Relaxed structures from a DFT study of the reaction Si2H6(g) → Si2H5* + H* (dissociative adsorption) at neighbouring atoms of two dimers in one row (bare Ge and bare Ge) on clean Si(001)-2×1

They can include metastable forms and reference structures, such as a clean host or a free molecule. Learned potentials proposed many of the starting structures, and made any amorphous part.

A slab (Ge2H38Si112), relaxed in r2SCAN+rVV10 with the first 64 atoms held:
152
Lattice="15.3748 0 0 0 15.3748 0 0 0 27.5" pbc="T T F"
H 1.922 0.789 6
H 5.766 0.789 6
H 9.609 0.789 6
H 13.453 0.789 6
H 1.922 3.055 6
H 5.766 3.055 6
H 9.609 3.055 6
H 13.453 3.055 6
H 1.922 4.633 6
H 5.766 4.633 6
H 9.609 4.633 6
H 13.453 4.633 6
H 1.922 6.899 6
H 5.766 6.899 6
H 9.609 6.899 6
H 13.453 6.899 6
H 1.922 8.476 6
H 5.766 8.476 6
H 9.609 8.476 6
H 13.453 8.476 6
H 1.922 10.742 6
H 5.766 10.742 6
H 9.609 10.742 6
H 13.453 10.742 6
H 1.922 12.32 6
H 5.766 12.32 6
H 9.609 12.32 6
H 13.453 12.32 6
H 1.922 14.586 6
H 5.766 14.586 6
H 9.609 14.586 6
H 13.453 14.586 6
Si 1.922 1.922 6.968
Si 5.766 1.922 6.968
Si 9.609 1.922 6.968
Si 13.453 1.922 6.968
Si 1.922 5.766 6.968
Si 5.766 5.766 6.968
Si 9.609 5.766 6.968
Si 13.453 5.766 6.968
Si 1.922 9.609 6.968
Si 5.766 9.609 6.968
Si 9.609 9.609 6.968
Si 13.453 9.609 6.968
Si 1.922 13.453 6.968
Si 5.766 13.453 6.968
Si 9.609 13.453 6.968
Si 13.453 13.453 6.968
Si 0 1.922 8.327
Si 3.844 1.922 8.327
Si 7.687 1.922 8.327
Si 11.531 1.922 8.327
Si 0 5.766 8.327
Si 3.844 5.766 8.327
Si 7.687 5.766 8.327
Si 11.531 5.766 8.327
Si 0 9.609 8.327
Si 3.844 9.609 8.327
Si 7.687 9.609 8.327
Si 11.531 9.609 8.327
Si 0 13.453 8.327
Si 3.844 13.453 8.327
Si 7.687 13.453 8.327
Si 11.531 13.453 8.327
Si 3.907 0.001 9.68
Si 7.674 -0.001 9.687
Si 11.592 -0.001 9.686
Si 15.358 0 9.685
Si 3.859 3.843 9.684
Si 7.628 3.845 9.684
Si 11.549 3.842 9.684
Si 15.31 3.843 9.682
Si 3.908 7.687 9.68
Si 7.675 7.689 9.687
Si 11.591 7.689 9.685
Si 15.355 7.686 9.682
Si 3.86 11.532 9.683
Si 7.627 11.53 9.683
Si 11.548 11.532 9.685
Si 15.31 11.532 9.679
Si 1.954 0 10.94
Si 1.889 3.843 10.94
Si 9.585 3.844 10.944
Si 1.95 7.684 10.933
Si 1.889 11.532 10.936
Si 9.583 11.528 10.945
Si 9.64 7.695 10.953
Si 9.639 15.366 10.954
Si 5.793 0.002 11.136
Si 13.482 0.001 11.142
Si 5.737 3.844 11.138
Si 13.425 3.842 11.14
Si 5.793 7.687 11.138
Si 13.481 7.686 11.139
Si 5.737 11.533 11.138
Si 13.427 11.533 11.137
Si 1.922 1.921 12.268
Si 9.606 1.921 12.272
Si 1.921 5.768 12.266
Si 9.611 5.765 12.269
Si 1.915 9.606 12.255
Si 9.6 9.62 12.285
Si 9.601 13.44 12.282
Si 1.923 13.452 12.267
Si 5.766 1.923 12.546
Si 5.765 5.765 12.547
Si 13.444 5.763 12.547
Si 5.764 9.609 12.541
Si 13.448 9.613 12.539
Si 5.767 13.457 12.543
Si 13.458 13.453 12.548
Si 13.45 1.922 12.552
Si 3.74 1.817 13.8
Si 11.421 1.82 13.806
Si 0.106 2.026 13.804
Si 7.787 2.03 13.806
Si 7.802 5.633 13.773
Si 0.099 5.654 13.796
Si 3.739 5.873 13.8
Si 11.426 5.891 13.811
Si 3.73 9.503 13.78
Si 11.435 9.493 13.808
Si 0.1 9.723 13.791
Si 7.785 9.739 13.79
Si 0.109 13.345 13.805
Si 7.78 13.353 13.812
Si 11.433 13.547 13.802
Si 3.743 13.563 13.799
Si 1 -0.001 14.535
Si 8.667 0.001 14.524
Si 2.855 3.845 14.534
Si 10.538 3.857 14.527
Si 0.972 7.689 14.521
Si 2.861 11.532 14.528
Si 10.564 11.519 14.544
Ge 8.608 7.687 14.703
Si 8.314 3.847 15.249
Si 3.196 7.696 15.241
Si 10.889 15.369 15.248
Si 3.224 0.001 15.26
Si 0.631 3.844 15.258
Si 10.987 7.694 15.33
Si 0.639 11.528 15.259
Ge 8.275 11.533 15.391
H 5.271 10.177 16.391
H 5.93 6.459 16.453
H 7.94 7.783 16.522
Si 6.648 7.447 17.288
Si 5.543 9.476 17.671
H 4.274 9.206 18.388
H 7.139 6.807 18.534
H 6.428 10.315 18.517

A slab (Ge2H38Si112), relaxed in r2SCAN+rVV10 with the first 64 atoms held:
152
Lattice="15.3748 0 0 0 15.3748 0 0 0 27.5" pbc="T T F"
H 1.922 0.789 6
H 5.766 0.789 6
H 9.609 0.789 6
H 13.453 0.789 6
H 1.922 3.055 6
H 5.766 3.055 6
H 9.609 3.055 6
H 13.453 3.055 6
H 1.922 4.633 6
H 5.766 4.633 6
H 9.609 4.633 6
H 13.453 4.633 6
H 1.922 6.899 6
H 5.766 6.899 6
H 9.609 6.899 6
H 13.453 6.899 6
H 1.922 8.476 6
H 5.766 8.476 6
H 9.609 8.476 6
H 13.453 8.476 6
H 1.922 10.742 6
H 5.766 10.742 6
H 9.609 10.742 6
H 13.453 10.742 6
H 1.922 12.32 6
H 5.766 12.32 6
H 9.609 12.32 6
H 13.453 12.32 6
H 1.922 14.586 6
H 5.766 14.586 6
H 9.609 14.586 6
H 13.453 14.586 6
Si 1.922 1.922 6.968
Si 5.766 1.922 6.968
Si 9.609 1.922 6.968
Si 13.453 1.922 6.968
Si 1.922 5.766 6.968
Si 5.766 5.766 6.968
Si 9.609 5.766 6.968
Si 13.453 5.766 6.968
Si 1.922 9.609 6.968
Si 5.766 9.609 6.968
Si 9.609 9.609 6.968
Si 13.453 9.609 6.968
Si 1.922 13.453 6.968
Si 5.766 13.453 6.968
Si 9.609 13.453 6.968
Si 13.453 13.453 6.968
Si 0 1.922 8.327
Si 3.844 1.922 8.327
Si 7.687 1.922 8.327
Si 11.531 1.922 8.327
Si 0 5.766 8.327
Si 3.844 5.766 8.327
Si 7.687 5.766 8.327
Si 11.531 5.766 8.327
Si 0 9.609 8.327
Si 3.844 9.609 8.327
Si 7.687 9.609 8.327
Si 11.531 9.609 8.327
Si 0 13.453 8.327
Si 3.844 13.453 8.327
Si 7.687 13.453 8.327
Si 11.531 13.453 8.327
Si 3.9 0.002 9.678
Si 7.669 0.002 9.682
Si 11.586 -0.001 9.687
Si 15.349 -0.001 9.688
Si 3.861 3.843 9.688
Si 7.628 3.845 9.686
Si 11.547 3.843 9.687
Si 15.312 3.844 9.681
Si 3.901 7.685 9.678
Si 7.67 7.684 9.681
Si 11.589 7.687 9.685
Si 15.349 7.687 9.684
Si 3.86 11.532 9.685
Si 7.645 11.53 9.685
Si 11.561 11.532 9.682
Si 15.312 11.532 9.681
Si 1.948 0 10.938
Si 9.627 0.002 10.95
Si 1.89 3.844 10.944
Si 1.946 7.684 10.934
Si 9.63 7.678 10.943
Si 1.891 11.53 10.942
Si 9.603 11.525 10.948
Si 9.581 3.843 10.951
Si 5.788 0.012 11.13
Si 5.74 3.843 11.145
Si 13.428 3.845 11.141
Si 5.789 7.677 11.128
Si 13.475 7.695 11.148
Si 5.75 11.533 11.128
Si 13.435 11.531 11.146
Si 13.473 15.368 11.151
Si 1.922 1.92 12.268
Si 9.611 1.923 12.28
Si 1.921 5.769 12.269
Si 9.621 5.762 12.279
Si 1.917 9.602 12.261
Si 9.683 9.599 12.263
Si 1.921 13.455 12.269
Si 9.673 13.45 12.269
Si 13.454 1.924 12.547
Si 13.451 5.767 12.548
Si 5.745 9.606 12.52
Si 5.745 13.461 12.526
Si 5.769 1.922 12.558
Si 5.765 5.766 12.555
Si 13.434 9.613 12.562
Si 13.436 13.448 12.565
Si 7.795 9.596 13.718
Si 3.737 1.816 13.804
Si 11.432 1.832 13.808
Si 0.106 2.026 13.802
Si 7.793 2.048 13.823
Si 7.803 5.621 13.785
Si 0.104 5.666 13.805
Si 3.737 5.879 13.805
Si 11.439 5.897 13.824
Si 3.731 9.499 13.789
Si 11.419 9.591 13.841
Si 0.1 9.713 13.797
Si 0.101 13.346 13.801
Si 11.415 13.447 13.839
Si 7.781 13.493 13.754
Si 3.736 13.57 13.804
Si 8.763 0.068 14.539
Si 2.853 3.847 14.534
Si 10.552 3.866 14.535
Si 0.99 7.693 14.547
Si 2.859 11.534 14.525
Si 0.99 15.371 14.539
Ge 8.834 11.541 14.625
Ge 8.722 7.629 14.697
Si 0.64 11.528 15.249
Si 11.112 11.523 15.236
Si 10.966 15.352 15.222
Si 3.217 0.005 15.27
Si 0.631 3.845 15.255
Si 8.323 3.852 15.264
Si 3.227 7.695 15.268
Si 11.066 7.727 15.318
H 5.485 10.429 16.121
H 7.637 7.567 16.413
H 7.57 11.289 16.988
Si 6.413 10.394 17.282
Si 7.17 8.22 17.708
H 6.091 7.343 18.222
H 5.714 10.904 18.489
H 8.342 8.206 18.614

A slab (Ge2H38Si112), relaxed in r2SCAN+rVV10 with the first 64 atoms held:
152
Lattice="15.3748 0 0 0 15.3748 0 0 0 27.5" pbc="T T F"
H 1.922 0.789 6
H 5.766 0.789 6
H 9.609 0.789 6
H 13.453 0.789 6
H 1.922 3.055 6
H 5.766 3.055 6
H 9.609 3.055 6
H 13.453 3.055 6
H 1.922 4.633 6
H 5.766 4.633 6
H 9.609 4.633 6
H 13.453 4.633 6
H 1.922 6.899 6
H 5.766 6.899 6
H 9.609 6.899 6
H 13.453 6.899 6
H 1.922 8.476 6
H 5.766 8.476 6
H 9.609 8.476 6
H 13.453 8.476 6
H 1.922 10.742 6
H 5.766 10.742 6
H 9.609 10.742 6
H 13.453 10.742 6
H 1.922 12.32 6
H 5.766 12.32 6
H 9.609 12.32 6
H 13.453 12.32 6
H 1.922 14.586 6
H 5.766 14.586 6
H 9.609 14.586 6
H 13.453 14.586 6
Si 1.922 1.922 6.968
Si 5.766 1.922 6.968
Si 9.609 1.922 6.968
Si 13.453 1.922 6.968
Si 1.922 5.766 6.968
Si 5.766 5.766 6.968
Si 9.609 5.766 6.968
Si 13.453 5.766 6.968
Si 1.922 9.609 6.968
Si 5.766 9.609 6.968
Si 9.609 9.609 6.968
Si 13.453 9.609 6.968
Si 1.922 13.453 6.968
Si 5.766 13.453 6.968
Si 9.609 13.453 6.968
Si 13.453 13.453 6.968
Si 0 1.922 8.327
Si 3.844 1.922 8.327
Si 7.687 1.922 8.327
Si 11.531 1.922 8.327
Si 0 5.766 8.327
Si 3.844 5.766 8.327
Si 7.687 5.766 8.327
Si 11.531 5.766 8.327
Si 0 9.609 8.327
Si 3.844 9.609 8.327
Si 7.687 9.609 8.327
Si 11.531 9.609 8.327
Si 0 13.453 8.327
Si 3.844 13.453 8.327
Si 7.687 13.453 8.327
Si 11.531 13.453 8.327
Si 3.906 0.001 9.678
Si 7.674 -0.001 9.687
Si 11.592 -0.001 9.686
Si 15.357 0 9.685
Si 3.858 3.844 9.683
Si 7.627 3.845 9.684
Si 11.55 3.842 9.684
Si 15.31 3.844 9.682
Si 3.907 7.686 9.68
Si 7.675 7.688 9.688
Si 11.593 7.689 9.685
Si 15.358 7.687 9.685
Si 3.858 11.531 9.683
Si 7.626 11.53 9.683
Si 11.55 11.532 9.685
Si 15.311 11.532 9.681
Si 1.953 0 10.938
Si 1.889 3.845 10.941
Si 9.585 3.844 10.943
Si 1.954 7.687 10.939
Si 1.889 11.53 10.94
Si 9.583 11.529 10.942
Si 9.642 7.694 10.954
Si 9.64 15.366 10.954
Si 5.791 0.001 11.133
Si 13.48 0.001 11.142
Si 5.735 3.844 11.135
Si 13.425 3.844 11.143
Si 5.793 7.685 11.136
Si 13.482 7.687 11.141
Si 5.735 11.532 11.135
Si 13.427 11.533 11.14
Si 1.921 1.921 12.266
Si 9.606 1.922 12.27
Si 1.921 5.767 12.269
Si 9.613 5.762 12.27
Si 1.921 9.608 12.266
Si 9.604 9.62 12.282
Si 9.601 13.44 12.281
Si 1.922 13.454 12.265
Si 5.761 1.922 12.539
Si 5.762 5.763 12.545
Si 5.761 9.608 12.538
Si 13.45 9.612 12.545
Si 5.763 13.457 12.538
Si 13.451 1.921 12.552
Si 13.446 5.765 12.552
Si 13.454 13.453 12.55
Si 3.739 1.817 13.797
Si 11.421 1.82 13.805
Si 0.106 2.025 13.803
Si 7.781 2.026 13.796
Si 7.8 5.631 13.766
Si 0.103 5.66 13.803
Si 3.739 5.876 13.803
Si 11.425 5.893 13.816
Si 3.74 9.503 13.797
Si 11.434 9.5 13.812
Si 0.103 9.716 13.801
Si 7.783 9.743 13.777
Si 0.109 13.348 13.803
Si 7.775 13.35 13.805
Si 11.428 13.544 13.807
Si 3.742 13.564 13.796
Si 1.003 0 14.535
Si 8.656 -0.001 14.52
Si 2.858 3.845 14.535
Si 10.541 3.856 14.527
Si 0.988 7.688 14.537
Si 2.864 11.534 14.53
Si 10.547 11.52 14.549
Ge 8.596 7.691 14.695
Si 8.311 3.837 15.239
Si 10.877 15.37 15.244
Si 3.228 0.002 15.26
Si 0.634 3.843 15.255
Si 3.215 7.691 15.261
Si 10.973 7.699 15.33
Si 0.642 11.531 15.253
Ge 8.252 11.531 15.389
H 7.744 7.847 16.423
H 6.097 6.105 16.666
Si 7.061 6.916 17.444
H 9.922 5.538 17.69
H 6.335 7.879 18.309
Si 8.745 5.734 18.566
H 8.201 4.431 19.017
H 9.14 6.547 19.745

A slab (Ge2H40Si112), relaxed in r2SCAN+rVV10 with the first 64 atoms held:
154
Lattice="15.3748 0 0 0 15.3748 0 0 0 27.5" pbc="T T F"
H 1.922 0.789 6
H 5.766 0.789 6
H 9.609 0.789 6
H 13.453 0.789 6
H 1.922 3.055 6
H 5.766 3.055 6
H 9.609 3.055 6
H 13.453 3.055 6
H 1.922 4.633 6
H 5.766 4.633 6
H 9.609 4.633 6
H 13.453 4.633 6
H 1.922 6.899 6
H 5.766 6.899 6
H 9.609 6.899 6
H 13.453 6.899 6
H 1.922 8.476 6
H 5.766 8.476 6
H 9.609 8.476 6
H 13.453 8.476 6
H 1.922 10.742 6
H 5.766 10.742 6
H 9.609 10.742 6
H 13.453 10.742 6
H 1.922 12.32 6
H 5.766 12.32 6
H 9.609 12.32 6
H 13.453 12.32 6
H 1.922 14.586 6
H 5.766 14.586 6
H 9.609 14.586 6
H 13.453 14.586 6
Si 1.922 1.922 6.968
Si 5.766 1.922 6.968
Si 9.609 1.922 6.968
Si 13.453 1.922 6.968
Si 1.922 5.766 6.968
Si 5.766 5.766 6.968
Si 9.609 5.766 6.968
Si 13.453 5.766 6.968
Si 1.922 9.609 6.968
Si 5.766 9.609 6.968
Si 9.609 9.609 6.968
Si 13.453 9.609 6.968
Si 1.922 13.453 6.968
Si 5.766 13.453 6.968
Si 9.609 13.453 6.968
Si 13.453 13.453 6.968
Si 0 1.922 8.327
Si 3.844 1.922 8.327
Si 7.687 1.922 8.327
Si 11.531 1.922 8.327
Si 0 5.766 8.327
Si 3.844 5.766 8.327
Si 7.687 5.766 8.327
Si 11.531 5.766 8.327
Si 0 9.609 8.327
Si 3.844 9.609 8.327
Si 7.687 9.609 8.327
Si 11.531 9.609 8.327
Si 0 13.453 8.327
Si 3.844 13.453 8.327
Si 7.687 13.453 8.327
Si 11.531 13.453 8.327
Si 3.895 0.002 9.678
Si 7.676 0.002 9.686
Si 15.35 0 9.69
Si 3.863 3.844 9.684
Si 7.633 3.845 9.686
Si 11.549 3.842 9.686
Si 15.317 3.842 9.679
Si 3.896 7.686 9.678
Si 7.666 7.687 9.679
Si 11.587 7.69 9.688
Si 15.351 7.686 9.687
Si 3.859 11.532 9.682
Si 7.639 11.529 9.682
Si 11.559 11.531 9.684
Si 15.313 11.533 9.678
Si 11.592 15.373 9.691
Si 1.944 -0.001 10.946
Si 1.895 3.847 10.939
Si 1.943 7.687 10.943
Si 9.627 7.696 10.945
Si 1.89 11.534 10.937
Si 9.596 11.519 10.944
Si 9.588 3.845 10.954
Si 9.638 15.368 10.959
Si 5.787 0.014 11.121
Si 5.741 3.847 11.139
Si 13.431 3.835 11.135
Si 5.784 7.675 11.124
Si 13.476 7.696 11.15
Si 5.745 11.531 11.124
Si 13.435 11.536 11.144
Si 13.477 15.364 11.161
Si 1.921 1.927 12.264
Si 9.61 1.921 12.289
Si 1.928 5.765 12.271
Si 9.58 5.774 12.262
Si 1.912 9.611 12.258
Si 9.613 9.608 12.272
Si 9.642 13.436 12.266
Si 1.915 13.452 12.269
Si 5.764 1.924 12.544
Si 5.771 5.763 12.549
Si 13.47 5.757 12.536
Si 5.753 9.602 12.513
Si 5.745 13.467 12.511
Si 13.454 1.923 12.559
Si 13.469 9.623 12.561
Si 13.454 13.44 12.581
Si 3.728 9.504 13.747
Si 7.782 9.602 13.734
Si 7.777 13.452 13.731
Si 3.739 1.829 13.795
Si 11.43 1.811 13.83
Si 0.112 2.029 13.803
Si 7.78 2.039 13.817
Si 0.115 5.66 13.808
Si 7.805 5.684 13.786
Si 11.427 5.793 13.758
Si 3.748 5.879 13.805
Si 11.416 9.612 13.785
Si 0.127 9.741 13.826
Si 0.122 13.319 13.831
Si 11.401 13.497 13.817
Si 3.73 13.562 13.767
Si 8.711 0.045 14.543
Si 10.484 3.811 14.549
Si 2.859 3.855 14.542
Si 1 7.699 14.527
Si 0.99 15.365 14.522
Si 2.976 11.529 14.66
Ge 8.36 7.663 15.009
Si 10.804 7.69 15.005
Ge 8.366 11.53 15.031
Si 10.831 11.541 15.015
Si 3.212 0.003 15.223
Si 8.264 3.864 15.244
Si 3.229 7.711 15.237
Si 10.924 15.348 15.246
Si 0.635 3.843 15.263
Si 0.667 11.529 15.34
H 4.134 11.264 16.16
H 7.819 7.68 16.445
H 11.362 7.666 16.388
H 11.339 11.521 16.418
H 4.769 13.444 16.964
Si 7.274 11.44 17.147
Si 4.988 12 17.221
H 7.433 10.085 17.735
H 7.865 12.432 18.089
H 4.362 11.612 18.509

A slab (Ge2H38Si112), relaxed in r2SCAN+rVV10 with the first 64 atoms held:
152
Lattice="15.3748 0 0 0 15.3748 0 0 0 27.5" pbc="T T F"
H 1.922 0.789 6
H 5.766 0.789 6
H 9.609 0.789 6
H 13.453 0.789 6
H 1.922 3.055 6
H 5.766 3.055 6
H 9.609 3.055 6
H 13.453 3.055 6
H 1.922 4.633 6
H 5.766 4.633 6
H 9.609 4.633 6
H 13.453 4.633 6
H 1.922 6.899 6
H 5.766 6.899 6
H 9.609 6.899 6
H 13.453 6.899 6
H 1.922 8.476 6
H 5.766 8.476 6
H 9.609 8.476 6
H 13.453 8.476 6
H 1.922 10.742 6
H 5.766 10.742 6
H 9.609 10.742 6
H 13.453 10.742 6
H 1.922 12.32 6
H 5.766 12.32 6
H 9.609 12.32 6
H 13.453 12.32 6
H 1.922 14.586 6
H 5.766 14.586 6
H 9.609 14.586 6
H 13.453 14.586 6
Si 1.922 1.922 6.968
Si 5.766 1.922 6.968
Si 9.609 1.922 6.968
Si 13.453 1.922 6.968
Si 1.922 5.766 6.968
Si 5.766 5.766 6.968
Si 9.609 5.766 6.968
Si 13.453 5.766 6.968
Si 1.922 9.609 6.968
Si 5.766 9.609 6.968
Si 9.609 9.609 6.968
Si 13.453 9.609 6.968
Si 1.922 13.453 6.968
Si 5.766 13.453 6.968
Si 9.609 13.453 6.968
Si 13.453 13.453 6.968
Si 0 1.922 8.327
Si 3.844 1.922 8.327
Si 7.687 1.922 8.327
Si 11.531 1.922 8.327
Si 0 5.766 8.327
Si 3.844 5.766 8.327
Si 7.687 5.766 8.327
Si 11.531 5.766 8.327
Si 0 9.609 8.327
Si 3.844 9.609 8.327
Si 7.687 9.609 8.327
Si 11.531 9.609 8.327
Si 0 13.453 8.327
Si 3.844 13.453 8.327
Si 7.687 13.453 8.327
Si 11.531 13.453 8.327
Si 3.894 0.003 9.677
Si 7.672 0.002 9.683
Si 15.35 0 9.689
Si 3.862 3.843 9.683
Si 7.63 3.845 9.685
Si 11.548 3.842 9.685
Si 15.316 3.843 9.677
Si 3.897 7.685 9.678
Si 7.669 7.687 9.683
Si 11.586 7.69 9.691
Si 15.353 7.687 9.685
Si 3.861 11.532 9.681
Si 7.643 11.528 9.686
Si 11.558 11.53 9.686
Si 15.315 11.533 9.678
Si 11.59 15.372 9.691
Si 1.943 -0.001 10.945
Si 1.894 3.845 10.938
Si 1.944 7.686 10.942
Si 1.892 11.534 10.937
Si 9.584 3.843 10.951
Si 9.63 7.69 10.956
Si 9.601 11.515 10.956
Si 9.633 15.366 10.956
Si 5.784 0.017 11.118
Si 5.739 3.846 11.137
Si 13.432 3.835 11.132
Si 5.784 7.673 11.124
Si 13.478 7.697 11.148
Si 5.746 11.533 11.124
Si 13.436 11.539 11.142
Si 13.478 15.366 11.158
Si 1.917 1.926 12.263
Si 9.605 1.918 12.282
Si 1.925 5.764 12.268
Si 9.576 5.767 12.27
Si 1.914 9.611 12.257
Si 9.61 9.602 12.293
Si 9.639 13.436 12.27
Si 1.917 13.452 12.268
Si 5.763 1.926 12.545
Si 5.768 5.76 12.55
Si 13.479 5.758 12.531
Si 5.749 9.601 12.51
Si 5.742 13.472 12.507
Si 13.454 1.924 12.555
Si 13.482 9.625 12.556
Si 13.46 13.443 12.577
Si 3.728 9.504 13.747
Si 7.768 9.602 13.741
Si 7.77 13.46 13.728
Si 3.735 1.827 13.792
Si 11.427 1.818 13.815
Si 0.109 2.031 13.805
Si 7.78 2.046 13.816
Si 0.117 5.66 13.809
Si 7.799 5.672 13.791
Si 11.443 5.794 13.758
Si 3.744 5.878 13.8
Si 11.444 9.62 13.794
Si 0.133 9.744 13.828
Si 0.126 13.321 13.829
Si 11.411 13.516 13.814
Si 3.73 13.565 13.767
Si 8.71 0.053 14.539
Si 10.492 3.82 14.542
Si 2.854 3.853 14.538
Si 0.999 7.699 14.528
Si 0.99 15.368 14.522
Si 2.982 11.531 14.66
Ge 8.342 7.658 15.008
Si 10.787 7.691 14.956
Ge 8.354 11.536 15.026
Si 10.814 11.554 14.963
Si 3.212 0.004 15.227
Si 3.228 7.709 15.234
Si 10.922 15.365 15.242
Si 0.632 3.843 15.268
Si 8.275 3.862 15.256
Si 0.673 11.533 15.34
H 4.143 11.265 16.153
H 7.818 7.674 16.45
H 4.757 13.44 16.983
Si 7.28 11.455 17.151
Si 4.988 11.996 17.227
H 7.453 10.107 17.751
H 7.869 12.461 18.081
H 4.358 11.588 18.507
